Relaxed surfaces of Hf3Ti3N5 (Cm)

Miller indices refer to the conventional cell with roughly a = 5.4 Å, b = 9.3 Å, c = 5.4 Å, beta = 109.7°. A slab's termination, or an adsorbate's site, needn't be the most stable one. Unless it was free, the lattice is the bulk crystal's, which may come from another functional.

A (131) slab (15 Hf, 25 N and 15 Ti atoms), relaxed in r2SCAN with the first 11 atoms held:
55
Lattice="6.9228 0 0 2.7509 8.35 0 0 0 23.9181" pbc="T T F"
Hf 2.73 1.359 11.92
N 7.555 2.062 11.904
Ti 5.614 2.744 11.907
N 6.168 4.844 11.9
Ti 4.15 5.693 11.913
Hf 6.921 6.971 11.915
N 4.768 7.665 11.883
Ti 6.883 0.001 12.035
N 4.865 0.729 11.979
Hf 8.275 4.2 11.954
N 2.107 6.288 11.955
N 8.944 6.23 7.444
N 4.82 0.721 7.459
N 0.738 2.147 7.477
N 3.439 3.49 7.525
N 4.907 7.681 7.476
Hf 0.047 0.033 7.574
Hf 5.537 2.723 7.607
Hf 4.103 5.661 7.604
Ti 2.709 1.389 7.716
Ti 1.494 4.121 7.671
Ti 6.984 7.134 7.692
N 2.736 1.373 9.718
N 5.578 2.822 9.742
Hf 3.479 3.5 9.746
N 8.256 4.188 9.695
Hf 8.972 6.264 9.744
N 6.851 6.947 9.734
Ti 4.894 7.635 9.738
Hf 4.871 0.716 9.777
Ti 7.601 2.185 9.753
N 4.179 5.604 9.75
Ti 6.193 4.88 9.853
Ti 4.834 0.777 14.09
N 2.784 1.426 14.131
Hf 7.593 2.094 14.104
N 5.455 2.787 14.12
N 1.4 4.195 14.141
Hf 6.19 4.855 14.095
N 4.068 5.531 14.115
Ti 2.11 6.233 14.077
Hf 4.815 7.662 14.121
N 9.625 8.321 14.108
Ti 3.402 3.476 14.21
Ti 8.298 4.363 16.149
Ti 2.883 1.268 16.161
Ti 6.859 6.962 16.178
Hf 9.559 8.26 16.232
Hf 5.425 2.802 16.276
N 3.371 3.452 16.345
Hf 4.161 5.586 16.256
N 8.923 6.252 16.345
N 4.781 0.672 16.366
N 6.237 4.857 16.418
N 4.812 7.703 16.424

A (10-1) slab (15 Hf, 25 N and 15 Ti atoms), relaxed in r2SCAN with the first 11 atoms held:
55
Lattice="6.1864 0 0 0 9.3179 0 0 0 23.9561" pbc="T T F"
Hf 6.12 0 11.896
N 4.548 1.556 11.896
Ti 3.098 3.015 11.927
N 4.521 4.659 11.929
Ti 3.098 6.302 11.927
N 4.548 7.762 11.896
N 1.545 1.536 11.976
Hf 6.139 3.079 11.954
Hf 6.139 6.239 11.954
N 1.545 7.782 11.976
Ti 3.015 0 12.06
N 1.48 1.572 7.47
N 4.661 1.564 7.478
N 1.441 4.659 7.499
N 1.48 7.746 7.47
N 4.661 7.754 7.478
Hf 3.085 0 7.582
Hf 3.053 3.054 7.602
Hf 3.053 6.264 7.602
Ti 6.107 0 7.724
Ti 0.033 3 7.68
Ti 0.033 6.318 7.68
N 6.083 0 9.736
Ti 4.631 1.622 9.746
N 6.113 3.083 9.707
Hf 1.496 4.659 9.715
N 6.113 6.235 9.707
Ti 4.631 7.696 9.746
Hf 1.532 1.562 9.777
N 3.103 3.117 9.753
N 3.103 6.201 9.753
Hf 1.532 7.756 9.777
Ti 4.557 4.659 9.867
N 2.959 0 14.148
Ti 1.533 1.635 14.097
Hf 4.595 1.567 14.141
N 2.988 3.098 14.14
Hf 4.551 4.659 14.085
N 2.988 6.22 14.14
Ti 1.533 7.683 14.097
Hf 4.595 7.751 14.141
N 6.171 3.124 14.152
Ti 1.446 4.659 14.244
N 6.171 6.194 14.152
Ti 6.09 0 16.214
Ti 0.016 2.971 16.178
Ti 0.016 6.347 16.178
Hf 3.016 0 16.254
Hf 2.965 3.072 16.301
Hf 2.965 6.246 16.301
N 1.441 1.548 16.361
N 4.601 1.575 16.44
N 1.391 4.659 16.386
N 4.601 7.743 16.44
N 1.441 7.77 16.361
